Relaxed structures: amorphous Zr44Al37Ta19 oxide

A learned potential made each cell by melting and quenching, and DFT then relaxed it at 0 K.

A cell of the glass, with its volume free (Al13O67Ta7Zr15), relaxed in r2SCAN+rVV10:
102
Lattice="10.6863 0 0 0 10.6863 0 0 0 10.6863" pbc="T T T"
O 9.856 6.056 0.021
O 4.481 9.499 0.339
Zr 2.86 6.606 0.391
O 1.616 10.407 0.428
Zr 7.904 6.316 0.512
O 6.178 7.496 0.56
Zr 5.138 0.824 0.71
Ta 0.519 4.342 0.729
Ta 5.531 4.255 0.734
O 9.296 9.1 0.69
Al 0.443 9.167 0.808
O 7.792 1.739 0.905
O 9.507 3.659 1.099
O 10.352 1.172 1.16
Al 1.556 1.173 1.465
O 1.568 2.999 1.481
Al 5.311 8.546 1.7
O 3.439 1.102 1.832
O 5.409 2.687 1.847
O 6.88 5.032 1.99
O 1.281 5.797 1.956
O 3.727 7.587 2.135
O 5.993 10.145 2.182
O 8.567 7.023 2.285
Ta 8.931 1.426 2.354
O 4.511 5.006 2.546
O 0.22 8.887 2.549
Al 9.124 8.708 2.599
O 1.324 0.494 3.109
O 8.475 10.379 3.174
O 5.979 7.479 3.273
O 9.663 2.554 3.617
O 7.079 1.868 3.712
Zr 5.808 3.641 3.651
Al 1.052 6.204 3.661
Ta 4.312 6.524 3.71
Al 6.496 0.106 3.769
Zr 3.113 1.265 3.916
Zr 7.66 6.394 4.045
Al 1.104 9.587 3.995
O 4.856 0.394 4.345
O 8.794 8.178 4.32
O 7.619 4.297 4.371
O 4.046 3.093 4.455
O 2.565 5.621 4.526
O 10.331 5.552 4.502
O 1.396 7.79 4.454
Al 8.43 2.738 4.834
O 2.599 10.132 4.928
O 5.494 5.55 4.988
O 4.017 7.874 5.137
O 6.622 9.705 5.238
O 1.834 2.15 5.346
O 0.065 10.04 5.433
O 8.473 1.107 5.646
Zr 8.693 9.764 5.583
Zr 4.591 9.729 5.986
Zr 2.809 3.817 6.067
O 8.26 6.425 6.064
Ta 2.32 7.3 6.186
Ta 9.908 5.173 6.338
O 9.001 3.515 6.358
Zr 1.508 0.457 6.59
O 3.724 0.801 6.642
Al 5.219 5.464 6.894
O 3.395 5.89 6.922
O 0.642 6.745 6.939
O 4.605 3.721 6.972
O 0.819 4.252 6.996
O 2.597 8.789 7.216
O 10.651 1.673 7.372
O 5.882 7.09 7.516
O 8.381 10.005 7.564
Zr 8.617 1.521 7.653
O 6.725 4.824 7.665
O 6.559 2.013 7.761
Al 7.6 6.381 7.764
O 2.568 2.723 7.93
O 4.909 9.711 8.037
Zr 4.504 1.9 8.119
O 9.309 5.704 8.139
Al 0.869 2.926 8.225
O 1.659 0.09 8.488
Al 6.873 3.538 8.857
O 10.213 8.597 8.896
O 8.509 3 9.101
Zr 0.157 6.745 9.086
O 7.757 7.527 9.219
Zr 5.683 8.292 9.262
Ta 8.661 9.571 9.515
O 9.271 0.668 9.553
O 3.713 7.628 9.565
Zr 2.86 9.683 9.553
O 3.906 0.857 9.771
O 0.274 3.066 9.842
O 6.852 9.928 9.946
O 5.549 2.826 9.973
O 1.537 5.401 9.992
O 6.927 4.854 10.184
Al 9.351 2.279 10.495
O 1.377 7.992 10.542
O 4.099 5.107 10.637

A cell of the glass, with its volume free (Al12O63Ta6Zr15), relaxed in r2SCAN+rVV10:
96
Lattice="10.7298 0 0 0 10.7298 0 0 0 10.7298" pbc="T T T"
O 3.327 5.84 0.245
Al 4.871 4.821 0.363
O 4.98 8.214 0.36
Zr 6.894 8.906 0.378
Al 8.816 3.262 0.515
Zr 3.672 9.893 0.595
O 2.877 1.143 0.715
O 2.007 3.525 0.811
O 7.473 2.208 0.901
O 0.634 6.066 0.88
O 10.365 2.499 1.081
O 5.574 10.443 1.205
O 6.334 4.942 1.348
Al 2.103 5.283 1.465
O 7.66 7.54 1.682
O 8.019 10.173 1.777
Ta 6.765 0.993 2.047
Ta 3.41 2.579 1.952
O 8.949 4.308 2.034
O 3.886 4.474 2.164
O 2.65 9.521 2.285
O 5.082 1.873 2.512
Al 10.456 3.519 2.595
Zr 7.487 5.695 2.651
O 2.568 6.593 2.815
O 10.025 7.582 2.928
O 0.911 4.719 3.018
Al 4.04 5.82 3.326
Zr 8.508 8.848 3.332
O 2.278 2.275 3.377
O 5.614 6.514 3.43
O 7.375 1.247 3.822
Zr 0.727 6.654 3.781
O 10.284 2.496 4.061
Ta 2.79 9.528 4.105
O 6.618 9.466 4.134
O 8.036 4.486 4.523
O 7.78 7.124 4.461
O 4.13 0.039 4.565
O 1.451 0.126 4.643
O 4.019 8.104 4.576
Al 1.124 1.873 4.731
O 3.911 4.782 4.736
O 9.477 9.833 4.748
O 1.368 8.382 4.895
Ta 5.884 7.812 4.961
Zr 8.395 2.531 5.142
Zr 5.926 0.475 5.462
O 10.549 6.094 5.55
O 6.307 2.688 5.664
O 1.998 2.982 6.034
Zr 8.594 5.684 6.111
Zr 0.158 9.892 6.064
Ta 3.24 4.403 6.341
O 5.526 6.507 6.26
O 5.665 9.258 6.445
O 7.773 0.842 6.513
O 0.268 1.247 6.451
O 9.026 3.425 6.808
O 2.181 5.808 6.781
O 4.712 0.846 7.106
O 8.034 7.422 7.051
Al 6.26 3.474 7.221
Al 0.582 6.495 7.233
O 10.605 8.185 7.298
Al 1.267 2.207 7.503
O 7.141 4.95 7.536
O 2.03 9.719 7.469
O 4.512 3.754 7.605
Zr 4.052 9.706 7.697
O 9.942 5.533 7.939
O 9.357 10.158 7.977
Zr 6.242 6.75 8.164
Al 8.881 8.436 8.257
O 4.424 7.825 8.4
Ta 8.062 0.868 8.458
O 6.528 2.261 8.487
Al 9.552 3.793 8.481
O 2.534 1.863 8.662
O 0.507 3.216 8.719
O 1.178 6.816 8.947
Zr 4.52 1.911 9.068
Zr 0.957 9.006 9.146
O 7.373 8.041 9.321
O 9.086 2.155 9.357
O 4.368 10.639 9.472
O 5.365 5.824 9.677
O 7.236 10.573 9.709
O 9.838 8.197 9.82
Al 3.939 7.171 10.02
O 0.8 0.049 10.07
O 9.058 4.546 10.057
Zr 10.323 6.242 10.072
O 2.648 8.554 10.183
Zr 1.119 1.983 10.441
O 4.577 3.104 10.682

A cell of the glass, with its volume free (Al13O67Ta7Zr15), relaxed in r2SCAN+rVV10:
102
Lattice="10.6779 0 0 0 10.6779 0 0 0 10.6779" pbc="T T T"
O 8.821 2.769 0.613
Ta 9.28 0.949 0.816
O 5.934 3.13 0.838
Al 1.736 2.633 0.875
Zr 5.886 10.275 0.984
O 1.895 9.323 1.139
O 9.601 7.604 1.205
O 5.682 6.67 1.72
Zr 0.985 7.542 1.662
O 0.483 1.872 1.789
O 2.835 3.653 1.769
Ta 7.946 7.178 1.813
O 7.314 9.011 1.81
O 4.629 0.942 1.895
O 8.17 5.198 1.996
O 4.499 9.087 2.087
O 7.332 0.882 2.246
O 9.704 0.016 2.376
Zr 4.707 3.005 2.482
O 2.795 6.694 2.465
O 0.286 5.595 2.837
Al 4.432 7.439 2.79
O 0.486 8.409 3.312
Zr 2.195 4.879 3.4
Al 7.484 2.109 3.517
O 9.138 2.715 3.501
O 6.425 3.47 3.624
Zr 7.977 9.874 3.626
Zr 3.924 10.51 3.621
Ta 0.207 1.35 3.67
Zr 9.38 4.714 3.673
O 8.257 7.639 3.655
O 4.18 4.571 3.827
O 3.78 1.942 3.932
O 1.691 0.238 3.976
O 1.082 3.159 3.964
O 5.872 9.899 4.102
O 4.985 6.971 4.459
O 3.155 8.807 4.482
O 9.756 10.616 4.612
O 7.473 0.985 4.872
Zr 1.037 9.055 5.028
Zr 5.712 5.043 5.139
O 7.823 5.602 5.08
O 1.829 5.115 5.408
Al 8.44 7.452 5.49
O 10.213 7.456 5.51
O 10.137 4.699 5.609
O 10.662 1.945 5.653
Al 3.935 2.099 5.653
O 7.824 9.147 5.671
O 4.242 0.386 5.799
Al 3.782 7.59 5.768
Al 0.967 3.481 5.873
O 5.277 3.137 6.057
Al 0.759 6.345 6.153
O 2.017 7.597 6.225
Zr 5.987 10.124 6.172
Zr 9.019 1.025 6.263
O 2.528 2.66 6.484
O 4.308 5.907 6.584
O 8.266 3.015 6.655
O 0.052 10.004 6.689
O 4.717 8.616 6.93
Zr 8.78 4.918 7.155
O 6.604 1.093 7.29
Al 6.58 2.911 7.306
O 8.044 6.934 7.251
O 6.454 4.761 7.409
O 0.567 3.568 7.706
O 0.02 6.095 7.736
O 6.66 9.501 8.219
O 8.965 0.577 8.255
Ta 4.443 5.157 8.337
O 1.557 0.675 8.46
Zr 2.183 2.562 8.525
Ta 10.615 10.084 8.527
O 4.3 3.092 8.732
O 2.573 4.996 8.68
Al 4.933 8.715 8.726
Al 7.207 0.564 8.93
Zr 7.786 7.932 8.961
O 7.004 2.767 9.127
O 4.535 6.961 9.104
O 9.489 8.666 9.131
O 1.32 8.961 9.206
O 9.176 4.743 9.266
Ta 0.541 5.081 9.265
O 3.838 9.733 9.613
O 5.669 0.751 9.938
Al 5.426 2.471 9.962
O 5.6 5.006 9.973
O 1.011 3.402 10.164
O 5.988 8.47 10.271
Ta 2.227 10.29 10.263
O 0.016 0.327 10.379
O 7.941 0.022 10.52
O 7.503 6.521 10.506
O 2.715 1.533 10.571
Al 5.612 6.706 10.633
Zr 7.641 4.25 10.671
O 0.888 6.215 10.65

A cell of the glass, with its volume free (Al12O63Ta6Zr15), relaxed in r2SCAN+rVV10:
96
Lattice="10.5679 0 0 0 10.5679 0 0 0 10.5679" pbc="T T T"
O 2.825 4.634 0.02
Al 7.138 7.333 0.012
O 3.084 7.976 0.097
O 5.493 4.889 0.157
O 9.787 0.292 0.349
Ta 4.025 6.148 0.422
Ta 1.225 7.754 0.738
Zr 6.59 3.386 0.927
O 1.835 1.288 1.135
O 4.825 2.234 1.246
Zr 2.872 2.886 1.264
O 7.401 1.091 1.411
O 0.481 4.093 1.464
O 2.305 6.322 1.67
O 7.398 6.987 1.758
O 10.359 7.082 1.973
Al 10.209 10.274 1.988
Zr 5.457 0.285 2.095
O 1.146 9.262 2.06
O 4.664 5.921 2.273
O 5.601 8.915 2.342
Al 0.276 5.438 2.511
O 8.872 9.247 2.53
O 3.619 0.302 2.783
O 7.227 3.397 2.794
O 2.937 3.874 3.022
Ta 8.754 7.465 3.041
O 10.073 1 3.122
Zr 8.07 1.683 3.343
O 9.26 5.48 3.354
Zr 5.554 7.36 3.418
O 3.411 7.625 3.661
Ta 3.141 5.618 3.754
O 6.47 0.577 3.911
O 1.235 5.853 3.889
Zr 2.666 9.659 3.962
O 7.395 7.168 4.385
O 9.341 2.841 4.478
O 4.908 5.126 4.724
Al 10.567 1.423 4.847
Al 9.035 4.518 4.776
O 9.869 8.102 4.868
O 1.476 0.357 4.987
O 4.108 10.134 5.346
O 5.229 7.781 5.438
O 9.317 0.376 5.646
O 6.166 2.373 5.731
O 7.636 4.835 5.749
O 10.355 5.03 5.835
O 2.721 5.91 5.758
Zr 0.801 6.899 5.761
Zr 5.852 0.321 6.049
O 2.255 8.453 6.027
Al 8.987 9.237 6
O 7.228 9.273 5.975
Ta 5.875 4.147 6.126
Al 6.896 7.511 6.108
O 0.145 2.247 6.521
Zr 4.043 7.032 6.871
Al 0.014 3.864 7.092
O 4.187 3.965 7.129
O 8.397 7.143 7.081
Zr 2.754 10.179 7.115
O 4.161 1.079 7.241
O 6.032 6.247 7.162
Al 9.953 0.766 7.345
O 0.507 7.082 7.651
O 9.47 9.532 7.701
Al 7.725 5.577 7.823
O 1.05 0.348 7.927
O 6.761 4.001 7.969
O 4.124 8.714 7.993
O 6.423 0.251 8.077
O 1.326 4.425 8.109
O 9.216 4.254 8.159
O 8.812 1.465 8.542
Ta 3.087 4.236 8.612
Al 7.964 3.022 8.836
O 3.697 6.057 8.795
Zr 9.639 7.77 8.801
Zr 4.868 1.165 9.134
O 3.145 10.43 9.439
O 3.418 2.581 9.51
O 8.068 6.322 9.459
O 0.566 2.542 9.693
O 6.617 2.134 9.764
Al 4.313 8.958 9.798
O 0.584 8.937 9.947
Zr 7.831 0.235 9.992
Zr 1.09 0.603 9.99
O 8.018 8.807 10.09
Zr 10.372 4.273 10.17
O 0.268 6.408 10.201
O 5.401 7.516 10.309
O 8.44 3.653 10.52
O 5.489 10.24 10.506

A cell of the glass, with its volume free (Al13O67Ta7Zr15), relaxed in r2SCAN+rVV10:
102
Lattice="10.6752 0 0 0 10.6752 0 0 0 10.6752" pbc="T T T"
Ta 6.343 7.24 0.039
Zr 10.181 7.749 0.042
O 7.115 9.065 0.239
Al 6.186 4.293 0.309
Al 8.966 5.117 0.344
O 8.391 6.794 0.253
O 2.442 9.389 0.555
O 2.918 5.539 0.749
Zr 5.053 1.56 0.868
O 10.235 2.717 0.93
Zr 8.201 2.108 1.061
O 3.046 1.366 1.339
O 6.407 5.719 1.411
O 8.535 0.056 1.62
O 6.415 2.961 1.557
O 5.34 8.062 1.652
O 0.083 8.213 1.987
O 8.823 4.858 2.088
O 2.708 7.52 2.193
Al 1.698 9.156 2.189
O 0.86 0.037 2.327
Zr 7.022 9.309 2.325
O 5.738 0.372 2.43
O 0.588 5.608 2.489
O 2.016 3.531 2.673
Zr 10.557 3.725 2.706
Ta 2.497 5.427 2.742
O 8.125 7.563 2.84
Al 7.445 5.746 2.965
O 8.719 2.334 3.068
Al 4.118 8.4 3.076
Zr 9.728 0.409 3.244
O 3.036 9.87 3.216
Zr 2.356 1.268 3.289
O 4.189 4.845 3.305
Al 9.765 7.81 3.486
O 0.455 1.874 3.794
O 5.634 9.025 3.888
O 7.146 4.197 4.11
O 7.654 10.354 4.09
O 4.286 1.603 4.239
O 6.168 6.38 4.19
O 9.981 9.354 4.344
Ta 5.756 0.327 4.501
Al 5.491 4.724 4.464
O 3.795 7.584 4.604
O 10.246 4.02 4.713
O 1.881 5.918 4.705
Al 8.046 2.767 4.788
O 9.744 6.715 4.854
O 9.246 1.197 5.162
O 6.649 1.745 5.268
O 2.221 2.038 5.408
Zr 5.608 7.698 5.61
Ta 0.242 5.521 5.741
Al 3.874 2.466 5.808
Zr 0.253 2.189 5.934
O 4.64 4.066 5.892
Al 2.685 7.12 5.949
O 7.534 8.493 6.084
O 5.123 10.026 6.118
Zr 8.921 10.08 6.092
O 1.788 8.65 6.154
O 8.739 3.117 6.448
O 0.938 3.917 6.802
O 6.706 6.113 6.789
O 0.203 0.303 6.861
O 4.23 6.811 6.878
O 1.438 6.324 7.112
O 4.229 1.624 7.289
Ta 8.298 7.129 7.284
O 9.759 8.538 7.267
O 9.666 5.743 7.383
O 8.155 0.5 7.727
Zr 1.03 9.336 7.741
Zr 5.126 5.075 7.813
Ta 4.549 10.615 8.018
O 6.37 3.505 8.086
Zr 8.169 2.703 8.256
O 3.027 9.591 8.299
Zr 0.885 4.89 8.623
O 6.192 9.969 8.649
O 10.137 3.281 8.745
O 3.201 5.044 8.779
O 7.513 7.606 8.84
O 1.229 7.707 9.539
Ta 7.894 10.395 9.561
O 1.125 0.715 9.68
O 5.954 5.576 9.686
O 4.709 7.75 9.796
O 9.521 9.354 9.794
O 4.16 0.633 9.879
O 9.059 1.338 9.879
Al 0.187 2.177 9.971
O 1.618 3.395 9.968
O 7.906 3.86 10.35
Al 3.125 4.162 10.307
O 10.462 5.644 10.252
O 6.767 1.051 10.498
Al 2.533 0.357 10.583
O 4.637 3.421 10.644
Zr 2.975 7.517 10.607

A cell of the glass, with its volume free (Al12O63Ta6Zr15), relaxed in r2SCAN+rVV10:
96
Lattice="10.3462 0 0 0 10.3462 0 0 0 10.3462" pbc="T T T"
Zr 9.963 7.389 0.094
Al 2.435 9.058 0.067
Al 4.16 1.174 0.248
O 9.685 2.331 0.231
O 3.253 7.521 0.244
O 6.049 8.385 0.329
O 6.026 5.903 0.435
Ta 1.258 3.048 0.527
Zr 9.791 0.322 0.613
Zr 4.646 4.071 0.614
O 0.768 9.08 0.591
O 7.495 0.758 0.69
O 8.552 5.987 1.024
O 8.487 8.696 0.999
O 3.353 10.193 1.049
O 0.997 6.444 1.23
O 2.665 4.612 1.348
O 7.607 3.273 1.569
O 5.017 1.761 1.673
Zr 7.106 7.312 1.926
Al 6.749 1.759 2.025
O 0.212 3.837 2.076
O 1.845 1.895 2.21
Al 8.776 4.492 2.5
O 9.692 0.722 2.629
O 4.947 4.47 2.557
Zr 3.272 0.612 3.004
Zr 1.722 5.414 3.003
O 5.408 7.14 3.121
O 7.49 5.621 3.273
O 10.133 5.832 3.546
O 7.895 8.204 3.602
O 2.663 9.075 3.646
O 7.053 1.12 3.672
Zr 0.396 2.303 3.729
O 4.981 9.765 3.688
O 8.993 3.328 3.913
O 2.987 6.657 3.942
Zr 8.604 10.078 4.002
Ta 5.703 5.118 4.096
O 0 8.914 4.061
O 4.371 1.779 4.302
O 1.794 3.684 4.385
Ta 4.316 8.059 4.413
O 1.787 0.854 4.678
O 6.501 3.594 4.689
Zr 9.323 7.139 4.722
Al 7.848 2.481 5.029
Al 5.551 0.522 5.074
O 4.168 4.616 5.236
O 9.286 1.192 5.262
Ta 1.468 9.236 5.262
Zr 3.315 2.851 5.638
O 5.465 6.64 5.648
O 5.624 9.05 5.886
O 0.647 7.498 5.973
O 8.135 6.282 6.097
O 3.142 8.646 6.091
O 8.387 8.982 6.058
O 6.884 1.218 6.151
O 4.453 0.873 6.593
O 8.171 3.365 6.568
O 0.693 9.989 6.848
Zr 6.917 7.723 7.034
O 10.341 5.14 7.14
O 2.692 5.902 7.058
Zr 8.633 0.381 7.325
O 2.263 2.323 7.294
O 4.641 3.455 7.305
Zr 4.511 5.485 7.257
Ta 8.557 4.871 7.445
Al 1.117 6.456 7.35
Zr 4.407 9.488 7.691
O 10.066 1.729 7.885
Zr 5.819 1.997 7.939
O 6.637 5.627 8.019
Ta 1.363 0.979 8.102
O 4.975 7.546 8.22
O 6.777 9.457 8.221
O 7.681 1.679 8.621
O 2.615 9.673 8.709
O 8.48 6.963 8.903
O 1.101 7.001 9.028
O 4.919 0.598 9.152
O 9.061 9.818 9.2
O 8.383 4.256 9.299
O 3.922 5.436 9.495
O 1.214 4.42 9.674
O 6.01 3.087 9.78
Al 7.495 5.712 9.786
O 1.268 1.14 10.023
Al 4.866 7.105 10.002
Al 7.325 9.512 10.006
Al 7.918 2.696 10.131
Al 2.194 5.931 10.218
O 3.242 2.635 10.27
